Relaxed structures from a DFT study of one CH4 molecule in hydrogenated amorphous silicon carbide (SiC:H) with 42% H (modelled as Si40C44H60)

They can include metastable forms, forms that only their symmetry keeps from distorting, and reference structures, such as a clean host or a free molecule. Many lattices were held, and may come from another functional. Learned potentials proposed many of the starting structures, and made any amorphous part.

A cell of the film with one added CH4 (45 C, 64 H and 40 Si atoms), relaxed in r2SCAN+rVV10:
149
Lattice="11.3069 0.6532 0.2007 0.643 11.8084 0.0345 0.1989 0.0314 11.1319" pbc="T T T"
Si 8.926 5.262 0.345
C 3.97 2.871 0.404
H 11.115 6.175 0.527
H 3.037 10.393 0.487
H 3.564 1.878 0.606
C 10.301 12.175 0.55
H 1.617 6.102 0.697
Si 9.06 2.151 0.799
C 7.145 2.283 0.774
Si 5.666 5.463 0.924
H 5.38 6.929 0.915
Si 1.448 8.518 0.889
C 10.846 9.268 1.06
Si 6.552 0.582 1.234
C 10.318 6.09 1.276
H 1.542 4.385 1.459
C 7.416 5.147 1.602
H 5.53 10.252 1.662
H 5.208 0.706 1.803
H 1.095 1.585 1.845
Si 3.962 4.068 1.825
C 8.179 8.252 1.857
Si 10.063 7.819 2.042
Si 10.056 10.923 2.006
H 10.705 5.439 2.066
H 3.147 1.096 2.194
Si 7.481 3.38 2.281
C 2.201 4.502 2.322
H 11.007 1.194 2.35
C 0.686 0.811 2.497
C 9.261 2.86 2.517
C 8.218 11.421 2.539
H 1.979 11.746 2.533
H 10.069 3.588 2.586
C 2.14 8.501 2.617
H 2.094 5.502 2.739
Si 7.543 6.655 2.679
C 5.62 9.981 2.724
H 2.783 7.63 2.801
H 5.019 9.075 2.824
H 2.748 9.396 2.796
Si 7.491 9.736 3.015
H 1.873 3.782 3.081
C 3.542 1.134 3.204
H 0.434 6.185 3.274
H 9.339 2.166 3.354
H 0.597 1.206 3.512
Si 4.664 2.641 3.463
H 5.324 5.868 3.488
C 6.556 2.512 3.606
H 8.662 6.426 3.641
H 5.386 7.614 3.644
C 5.987 6.711 3.727
C 10.996 7.59 3.779
Si 0.717 8.523 3.809
C 10.88 10.643 3.769
Si 4.87 11.314 3.85
H 2.686 1.347 3.862
H 11.49 11.521 4.032
Si 7.104 0.753 4.066
H 8.072 4.908 4.568
H 3.782 10.624 4.615
H 3.285 5.61 4.809
C 8.026 9.645 4.918
H 0.939 4.221 4.971
C 6.163 11.935 5.004
H 9.315 1.293 5.169
C 4.523 3.218 5.226
H 1.299 8.67 5.173
Si 9.632 10.67 5.225
Si 6.419 3.362 5.264
C 8.471 0.618 5.358
C 7.477 4.86 5.496
Si 6.59 6.498 5.472
Si 10.388 7.168 5.608
H 1.494 2.74 5.714
C 1.484 3.831 5.843
Si 3.261 4.456 5.761
Si 8.274 8.026 5.842
Si 4.892 1.535 6.07
H 9.474 3.337 6.131
Si 6.713 10.514 6.052
H 2.616 0.747 6.283
H 11.461 7.898 6.329
H 5.614 9.528 6.304
H 5.47 6.569 6.445
C 6.548 2.145 6.644
Si 8.814 4.523 6.759
C 3.39 0.988 7.024
H 10.924 9.502 7.018
C 10.209 10.326 7.004
H 0.768 11.721 7.011
Si 7.783 0.851 7.108
H 3.617 5.047 7.073
C 10.172 5.809 7.072
H 11.105 2.513 7.292
Si 0.423 4.169 7.377
H 2.649 7.994 7.48
H 2.984 1.77 7.675
C 8.348 8.142 7.713
C 7.428 11.152 7.697
H 4.179 11.894 7.652
H 5.459 4.277 7.821
Si 11.048 11.655 8.015
Si 6.418 3.173 8.077
Si 8.741 9.856 8.138
C 11.103 3.156 8.176
H 7.375 7.911 8.16
H 11.499 8.421 8.238
H 6.532 6.26 8.313
C 8.062 4.006 8.389
H 3.183 10.606 8.501
H 0.55 2.066 8.648
Si 9.655 7.01 8.554
C 2.756 7.904 8.573
C 9.007 1 8.686
H 2.478 4.292 8.742
C 1.512 4.811 8.826
H 3.814 7.673 8.766
H 4.599 2.165 9.034
Si 9.455 2.914 9.059
C 11.213 7.89 9.16
Si 6.482 11.925 9.227
C 5.66 1.978 9.255
Si 7.293 5.474 9.308
Si 1.616 6.617 9.347
Si 2.363 9.636 9.256
H 5.142 11.291 9.343
C 11.868 10.786 9.428
H 1.02 4.366 9.711
H 5.012 4.905 9.864
C 9.131 9.772 9.977
C 8.619 6.537 10.131
Si 10.86 9.365 10.236
H 0.87 0.768 10.29
Si 9.181 11.639 10.314
C 5.967 4.742 10.386
H 3.598 3.309 10.685
H 6.713 8.547 10.697
Si 0.907 11.257 10.667
Si 5.915 2.888 10.829
C 9.794 3.568 10.815
C 7.37 11.574 10.8
H 10.889 3.667 10.903
Si 8.165 8.334 10.967
H 7.181 10.52 11.001
C 2.12 6.925 11.147
C 2.329 10.059 11.125
H 3.226 6.917 11.161

A cell of the film with one added CH4 (45 C, 64 H and 40 Si atoms), relaxed in r2SCAN+rVV10:
149
Lattice="11.3069 0.6532 0.2007 0.643 11.8084 0.0345 0.1989 0.0314 11.1319" pbc="T T T"
Si 8.926 5.258 0.347
C 3.99 2.86 0.419
H 11.131 6.156 0.531
H 3.042 10.413 0.457
C 10.314 12.183 0.545
H 3.652 1.849 0.646
H 1.601 6.126 0.67
Si 9.07 2.154 0.804
C 7.151 2.272 0.774
Si 5.693 5.438 0.942
H 5.393 6.903 0.942
Si 1.455 8.54 0.871
H 1.798 1.655 1.039
H 0.216 2.42 1.067
C 10.852 9.275 1.053
Si 6.553 0.575 1.235
C 10.328 6.082 1.275
C 0.896 1.788 1.625
H 1.57 4.513 1.565
C 7.439 5.127 1.618
H 5.54 10.267 1.668
H 5.209 0.699 1.814
H 0.429 0.822 1.827
Si 3.984 4.058 1.841
C 8.191 8.241 1.853
Si 10.078 7.82 2.034
Si 10.067 10.939 1.999
H 10.706 5.433 2.073
H 3.105 0.967 2.21
Si 7.465 3.347 2.297
C 2.296 4.697 2.358
C 9.24 2.822 2.544
C 8.222 11.416 2.536
H 1.128 2.264 2.576
H 2.31 5.757 2.609
C 2.149 8.563 2.599
H 10.004 3.587 2.668
Si 7.558 6.646 2.682
C 5.63 9.962 2.721
H 2.845 7.738 2.796
H 5.035 9.049 2.787
H 2.705 9.496 2.759
Si 7.502 9.726 3.009
C 3.478 1.049 3.227
H 1.959 4.152 3.242
H 9.352 2.083 3.338
H 0.469 6.22 3.267
Si 4.607 2.584 3.471
H 5.329 5.87 3.485
C 6.508 2.482 3.603
H 5.401 7.617 3.64
H 8.673 6.427 3.653
C 5.996 6.71 3.724
C 11.015 7.612 3.769
Si 0.731 8.554 3.796
C 10.904 10.686 3.755
H 2.596 1.242 3.86
Si 4.864 11.257 3.877
H 11.514 11.574 4.005
Si 7.09 0.739 4.068
H 8.049 4.883 4.549
H 3.815 10.532 4.662
H 3.296 5.609 4.868
C 8.045 9.64 4.909
H 0.922 4.227 4.984
C 6.158 11.91 5.011
H 9.29 1.312 5.174
C 4.491 3.184 5.229
H 1.309 8.689 5.163
Si 9.643 10.683 5.215
Si 6.388 3.342 5.256
C 8.459 0.621 5.359
C 7.459 4.84 5.48
Si 6.597 6.491 5.466
Si 10.404 7.17 5.6
H 1.467 2.732 5.709
C 1.467 3.822 5.848
Si 3.25 4.431 5.787
Si 8.289 8.021 5.835
Si 4.88 1.509 6.078
H 9.468 3.33 6.123
Si 6.725 10.495 6.053
H 2.604 0.722 6.298
H 11.486 7.886 6.324
H 5.643 9.491 6.303
H 5.48 6.571 6.443
C 6.531 2.135 6.644
Si 8.803 4.516 6.743
C 3.382 0.962 7.036
H 10.927 9.504 7.008
C 10.209 10.326 6.994
H 0.764 11.724 7.014
Si 7.771 0.845 7.108
H 3.61 4.984 7.113
C 10.162 5.805 7.062
H 11.09 2.511 7.292
Si 0.406 4.163 7.38
H 2.642 7.994 7.454
H 2.979 1.746 7.688
C 8.348 8.138 7.707
C 7.426 11.143 7.698
H 4.173 11.87 7.664
H 5.443 4.272 7.828
Si 11.042 11.653 8.009
Si 6.404 3.169 8.074
H 7.373 7.908 8.148
Si 8.742 9.851 8.135
C 11.083 3.154 8.176
H 11.486 8.422 8.231
H 6.522 6.263 8.32
C 8.048 4.005 8.374
Si 9.65 7.003 8.548
C 2.75 7.903 8.547
H 3.161 10.602 8.459
H 0.528 2.064 8.65
C 8.997 0.996 8.684
H 3.809 7.672 8.739
H 2.454 4.276 8.758
C 1.496 4.81 8.83
H 4.596 2.157 9.045
Si 9.431 2.91 9.05
C 11.206 7.885 9.151
Si 2.356 9.635 9.231
Si 6.48 11.917 9.23
C 5.659 1.972 9.26
Si 7.291 5.473 9.305
Si 1.613 6.622 9.33
H 5.14 11.284 9.348
C 11.857 10.769 9.414
H 0.993 4.383 9.718
H 5.015 4.904 9.887
C 9.129 9.769 9.975
C 8.618 6.532 10.13
H 0.841 0.753 10.174
Si 10.856 9.359 10.229
Si 9.181 11.637 10.314
C 5.978 4.738 10.394
Si 0.903 11.259 10.631
H 3.59 3.252 10.7
H 6.712 8.539 10.703
Si 5.928 2.887 10.829
C 9.771 3.57 10.802
H 10.864 3.695 10.822
C 7.369 11.567 10.803
Si 8.166 8.327 10.965
H 7.182 10.512 11.003
C 2.12 6.947 11.127
H 3.225 6.92 11.146
C 2.334 10.077 11.096

A cell of the film with one added CH4 (45 C, 64 H and 40 Si atoms), relaxed in r2SCAN+rVV10:
149
Lattice="11.3069 0.6532 0.2007 0.643 11.8084 0.0345 0.1989 0.0314 11.1319" pbc="T T T"
H 2.975 6.835 0.142
C 1.871 6.877 0.117
Si 8.925 5.264 0.341
C 3.99 2.86 0.392
H 11.106 6.176 0.534
H 3.016 10.414 0.544
C 10.303 12.191 0.542
H 3.59 1.866 0.599
Si 9.08 2.155 0.792
C 7.161 2.279 0.763
H 1.535 6.134 0.836
Si 5.67 5.453 0.927
H 5.395 6.923 0.925
Si 1.423 8.54 0.925
C 10.826 9.292 1.062
Si 6.542 0.589 1.22
C 10.306 6.101 1.28
H 1.525 4.314 1.388
C 7.425 5.132 1.602
H 5.526 10.258 1.648
H 5.192 0.723 1.786
Si 3.946 4.059 1.811
C 8.166 8.254 1.843
Si 10.049 7.836 2.034
Si 10.037 10.955 1.988
H 10.69 5.458 2.078
H 3.011 1.089 2.183
Si 7.495 3.359 2.277
C 2.157 4.422 2.273
C 9.293 2.829 2.518
C 8.199 11.424 2.522
H 10.084 3.576 2.601
H 2 5.399 2.73
Si 7.562 6.646 2.665
C 2.115 8.539 2.652
C 5.604 9.985 2.711
H 2.737 7.655 2.838
H 5.002 9.076 2.795
H 2.73 9.431 2.819
H 1.842 3.66 2.995
Si 7.48 9.738 3.001
C 3.443 1.128 3.186
H 9.39 2.109 3.332
H 0.456 6.271 3.252
Si 4.623 2.624 3.444
H 5.313 5.914 3.479
C 6.53 2.496 3.577
H 8.693 6.428 3.615
C 6.026 6.71 3.729
H 5.489 7.652 3.675
C 10.865 10.723 3.724
C 10.983 7.636 3.768
Si 0.664 8.594 3.8
Si 4.839 11.326 3.825
H 2.596 1.32 3.869
Si 7.088 0.751 4.048
H 11.489 11.603 3.971
H 8.159 4.818 4.516
H 3.761 10.659 4.6
H 3.275 5.516 4.665
H 3.92 8.358 4.67
C 8.039 9.65 4.902
H 0.927 4.206 4.982
C 6.147 11.938 4.976
H 9.29 1.321 5.155
C 4.521 3.2 5.212
Si 6.425 3.345 5.236
H 1.124 8.796 5.185
Si 9.637 10.701 5.207
C 8.456 0.636 5.347
C 7.552 4.805 5.435
Si 6.68 6.443 5.443
Si 10.423 7.18 5.609
H 1.494 2.735 5.732
Si 3.261 4.45 5.707
H 2.767 7.452 5.662
C 3.545 8.214 5.679
C 1.488 3.828 5.85
Si 8.308 8.034 5.835
H 3.138 9.159 6.036
Si 6.724 10.526 6.032
Si 4.89 1.529 6.061
H 9.534 3.314 6.168
H 2.613 0.746 6.268
H 4.349 7.891 6.332
H 11.534 7.872 6.316
H 5.654 9.537 6.313
H 5.61 6.402 6.463
C 6.543 2.148 6.631
Si 8.849 4.508 6.748
C 3.391 0.964 7.012
H 3.626 5.141 6.969
H 10.924 9.505 7.007
C 10.217 10.338 6.991
H 0.786 11.724 7.014
Si 7.785 0.863 7.1
C 10.189 5.815 7.073
H 11.144 2.511 7.321
Si 0.441 4.176 7.393
H 2.645 7.934 7.646
H 4.181 11.853 7.613
H 2.989 1.728 7.687
C 8.356 8.15 7.707
C 7.433 11.165 7.681
H 5.453 4.287 7.81
Si 11.062 11.659 8.014
Si 6.417 3.185 8.059
H 7.38 7.918 8.145
Si 8.745 9.867 8.126
C 11.118 3.164 8.196
H 6.527 6.277 8.324
H 11.544 8.395 8.259
C 8.064 4.016 8.373
H 3.22 10.558 8.541
Si 9.66 7.016 8.555
C 9.014 1.009 8.677
H 0.554 2.09 8.69
H 2.53 4.347 8.711
C 2.753 7.876 8.73
C 1.541 4.807 8.85
H 3.81 7.641 8.931
H 4.608 2.175 9.03
Si 9.457 2.923 9.054
C 5.672 1.988 9.242
C 11.215 7.889 9.182
Si 6.484 11.935 9.21
Si 7.296 5.482 9.303
Si 2.372 9.627 9.317
H 5.143 11.306 9.326
Si 1.593 6.594 9.445
C 11.881 10.794 9.435
H 1.101 4.286 9.719
H 5.019 4.904 9.863
C 9.131 9.785 9.966
C 8.62 6.542 10.128
Si 10.858 9.379 10.238
H 0.879 0.779 10.308
Si 9.181 11.653 10.303
C 5.975 4.745 10.384
H 3.614 3.291 10.672
H 6.711 8.552 10.676
Si 0.906 11.27 10.678
Si 5.932 2.89 10.819
C 9.796 3.578 10.81
C 7.367 11.581 10.786
H 10.891 3.686 10.89
Si 8.162 8.34 10.956
H 7.18 10.526 10.985
C 2.315 10.08 11.171

A cell of the film with one added CH4 (45 C, 64 H and 40 Si atoms), relaxed in r2SCAN+rVV10:
149
Lattice="11.3069 0.6532 0.2007 0.643 11.8084 0.0345 0.1989 0.0314 11.1319" pbc="T T T"
C 3.977 2.998 0.444
Si 8.957 5.226 0.36
H 11.151 6.142 0.608
H 2.928 10.091 0.584
C 10.318 12.125 0.561
H 3.438 2.092 0.688
H 1.665 5.927 0.668
Si 9.102 2.107 0.805
C 7.177 2.257 0.788
Si 5.726 5.468 0.948
H 5.496 6.944 0.924
Si 1.383 8.361 0.912
H 3.561 11.891 0.942
C 10.806 9.194 1.073
Si 6.585 0.556 1.238
C 10.323 6.049 1.32
H 1.562 4.339 1.593
C 7.465 5.107 1.631
H 5.53 10.19 1.693
H 5.247 0.696 1.84
Si 4.008 4.149 1.889
C 8.155 8.219 1.87
Si 10.067 10.888 2.014
H 10.677 5.399 2.126
Si 10.031 7.776 2.068
H 2.953 1.172 2.311
Si 7.527 3.333 2.302
C 2.245 4.543 2.422
C 9.323 2.782 2.529
C 8.233 11.391 2.549
H 10.124 3.517 2.611
C 2.126 8.409 2.621
Si 7.546 6.623 2.701
H 2.741 9.311 2.732
H 2.093 5.557 2.786
H 2.768 7.545 2.836
C 5.62 9.964 2.762
H 5.022 9.063 2.905
Si 7.495 9.714 3.031
H 1.978 3.853 3.228
C 3.464 1.154 3.272
H 9.414 2.061 3.342
H 0.42 6.179 3.285
Si 4.659 2.645 3.487
H 5.362 5.78 3.538
C 6.564 2.493 3.621
H 5.35 7.534 3.62
H 8.66 6.429 3.677
C 5.986 6.66 3.745
C 10.979 7.578 3.799
Si 0.722 8.499 3.821
C 10.922 10.646 3.756
Si 4.853 11.316 3.86
H 2.674 1.349 4.02
H 11.541 11.532 3.989
Si 7.112 0.735 4.071
H 8.084 4.899 4.591
H 3.789 10.612 4.645
H 3.325 5.619 4.894
C 8.06 9.63 4.919
H 0.97 4.262 4.99
C 6.166 11.926 5.006
H 9.336 1.293 5.128
H 1.303 8.649 5.184
Si 9.668 10.666 5.218
C 8.504 0.614 5.344
C 4.542 3.206 5.256
Si 6.434 3.346 5.283
C 7.485 4.848 5.516
Si 6.596 6.486 5.491
Si 10.394 7.139 5.626
H 1.49 2.742 5.675
C 1.499 3.827 5.849
Si 3.283 4.439 5.811
Si 8.287 8.009 5.85
Si 6.747 10.505 6.048
Si 4.911 1.519 6.091
H 9.47 3.31 6.136
H 2.621 0.759 6.307
H 11.48 7.855 6.343
H 5.657 9.517 6.324
H 5.481 6.559 6.47
C 6.573 2.126 6.662
Si 8.821 4.496 6.774
C 3.398 0.992 7.048
H 10.989 9.49 6.994
C 10.258 10.301 6.99
H 0.821 11.687 7.038
Si 7.838 0.845 7.094
H 3.626 4.987 7.144
C 10.179 5.775 7.082
H 11.093 2.472 7.274
Si 0.427 4.125 7.379
H 2.641 7.898 7.485
H 3.008 1.797 7.682
C 8.366 8.119 7.72
C 7.513 11.144 7.662
H 4.167 11.905 7.689
H 5.483 4.256 7.847
Si 11.082 11.625 8.02
Si 6.438 3.149 8.102
Si 8.79 9.831 8.123
C 11.113 3.109 8.162
H 7.391 7.916 8.177
H 11.516 8.375 8.246
H 6.57 6.232 8.321
C 8.085 3.974 8.41
H 0.569 2.01 8.619
Si 9.665 6.976 8.56
C 2.752 7.811 8.578
H 3.231 10.499 8.585
C 9.043 0.972 8.692
H 2.458 4.208 8.772
C 1.497 4.737 8.842
H 3.813 7.588 8.77
H 4.617 2.121 9.06
Si 9.48 2.879 9.069
H 5.289 11.18 9.098
C 11.224 7.84 9.164
Si 6.569 11.897 9.176
C 5.682 1.954 9.287
Si 7.324 5.449 9.323
Si 2.354 9.528 9.28
Si 1.612 6.534 9.354
C 11.875 10.729 9.427
H 0.987 4.3 9.72
H 5.048 4.914 9.894
C 9.144 9.738 9.97
C 8.644 6.508 10.147
Si 10.861 9.31 10.241
Si 9.211 11.6 10.316
H 3.637 11.986 10.305
H 0.902 0.663 10.366
C 6.003 4.739 10.411
H 3.645 3.489 10.725
H 6.724 8.518 10.676
Si 0.909 11.156 10.698
C 9.829 3.531 10.823
C 7.401 11.548 10.796
Si 5.928 2.887 10.861
H 10.924 3.633 10.909
Si 8.172 8.302 10.969
H 7.204 10.496 11.001
H 4.485 0.675 11.073
C 2.245 9.869 11.149
H 4.695 10.787 11.068
C 4.304 11.797 11.142
C 2.108 6.8 11.158
H 3.213 6.859 11.165

A cell of the film with one added CH4 (45 C, 64 H and 40 Si atoms), relaxed in r2SCAN+rVV10:
149
Lattice="11.3069 0.6532 0.2007 0.643 11.8084 0.0345 0.1989 0.0314 11.1319" pbc="T T T"
C 1.988 10.169 0.058
C 4.786 9.456 0.242
Si 8.969 5.272 0.339
C 3.968 2.912 0.377
H 4.658 10.514 0.464
C 10.236 12.213 0.545
H 3.561 1.919 0.582
H 11.146 6.202 0.591
H 5.739 9.13 0.627
H 2.81 10.604 0.614
H 1.575 6.208 0.7
H 4.011 8.865 0.719
Si 9.036 2.171 0.793
C 7.118 2.292 0.784
Si 5.7 5.472 0.924
H 5.437 6.937 0.921
Si 1.387 8.606 0.902
C 10.797 9.312 1.053
Si 6.503 0.583 1.219
C 10.32 6.12 1.308
H 1.548 4.459 1.412
C 7.455 5.148 1.589
H 5.139 0.64 1.778
Si 3.958 4.103 1.801
C 8.132 8.279 1.842
Si 10.03 7.864 2.038
Si 10.01 10.97 1.994
H 10.681 5.489 2.127
H 3.054 1.076 2.176
Si 7.484 3.383 2.284
C 2.201 4.573 2.28
H 5.019 9.384 2.387
C 9.276 2.836 2.517
C 8.157 11.437 2.536
H 10.072 3.578 2.599
C 2.119 8.579 2.615
H 2.103 5.579 2.689
Si 7.542 6.662 2.656
H 2.752 7.702 2.799
H 2.731 9.473 2.788
H 1.856 3.865 3.042
Si 7.459 9.765 3.067
C 3.434 1.15 3.197
C 5.562 9.831 3.211
H 9.374 2.108 3.323
H 0.437 6.295 3.254
Si 4.607 2.665 3.45
H 5.446 5.691 3.52
H 5.256 7.432 3.475
C 6.514 2.543 3.594
H 8.657 6.477 3.633
C 5.972 6.642 3.689
C 10.877 10.752 3.735
H 2.553 1.381 3.825
C 10.981 7.68 3.767
Si 0.696 8.62 3.799
Si 4.775 11.371 3.97
H 11.492 11.645 3.956
Si 7.055 0.793 4.065
H 5.342 9.176 4.069
H 8.064 4.963 4.551
H 3.294 5.679 4.786
H 3.662 10.81 4.804
C 8.057 9.716 4.933
H 0.938 4.338 4.962
C 6.122 12.008 5.041
H 9.259 1.395 5.14
C 4.504 3.273 5.208
Si 6.402 3.416 5.245
H 1.266 8.77 5.167
Si 9.644 10.758 5.213
C 8.445 0.689 5.34
Si 6.583 6.557 5.446
C 7.474 4.914 5.482
Si 10.39 7.231 5.591
H 1.476 2.829 5.659
Si 3.26 4.528 5.74
C 1.482 3.916 5.818
Si 8.277 8.085 5.833
Si 4.877 1.617 6.095
H 9.486 3.396 6.109
Si 6.722 10.58 6.063
H 2.572 0.933 6.305
H 11.46 7.965 6.312
H 5.643 9.578 6.336
H 5.473 6.638 6.431
C 6.542 2.219 6.638
Si 8.824 4.58 6.737
C 10.185 5.868 7.043
H 10.946 9.581 6.985
C 10.224 10.399 6.98
H 0.769 11.799 6.996
Si 7.779 0.921 7.094
C 3.356 1.124 7.051
H 3.625 5.117 7.051
H 11.131 2.586 7.282
Si 0.436 4.24 7.362
H 2.67 8.159 7.525
H 2.99 1.923 7.706
C 8.366 8.189 7.704
C 7.446 11.213 7.686
H 4.097 12.019 7.669
H 5.478 4.355 7.821
Si 11.049 11.727 7.993
Si 6.435 3.248 8.071
Si 8.759 9.911 8.112
C 11.122 3.226 8.169
H 7.397 7.968 8.162
H 11.516 8.509 8.212
H 6.563 6.331 8.342
C 8.086 4.063 8.372
Si 9.69 7.056 8.527
H 0.572 2.14 8.639
C 2.768 8.034 8.616
H 3.204 10.736 8.618
C 9.006 1.063 8.667
H 2.49 4.376 8.735
C 1.528 4.903 8.81
H 3.826 7.798 8.806
H 4.625 2.228 9.014
Si 9.47 2.966 9.044
C 11.23 7.969 9.127
C 5.686 2.041 9.239
Si 6.486 11.991 9.193
Si 7.336 5.521 9.309
Si 1.628 6.713 9.338
Si 2.349 9.759 9.323
H 5.128 11.409 9.252
C 11.854 10.87 9.412
H 1.029 4.465 9.695
H 5.05 4.959 9.857
C 9.143 9.827 9.947
C 8.711 6.539 10.112
Si 10.864 9.433 10.211
H 0.768 0.867 10.303
H 4.962 9.337 10.293
Si 9.159 11.689 10.29
C 6.003 4.78 10.379
H 6.854 8.388 10.427
H 3.599 3.348 10.656
Si 0.812 11.348 10.661
Si 5.921 2.928 10.821
C 9.799 3.577 10.814
C 7.351 11.607 10.767
H 10.896 3.648 10.916
Si 8.238 8.33 10.906
H 7.19 10.546 10.938
C 2.095 7.023 11.149
H 3.199 6.998 11.184
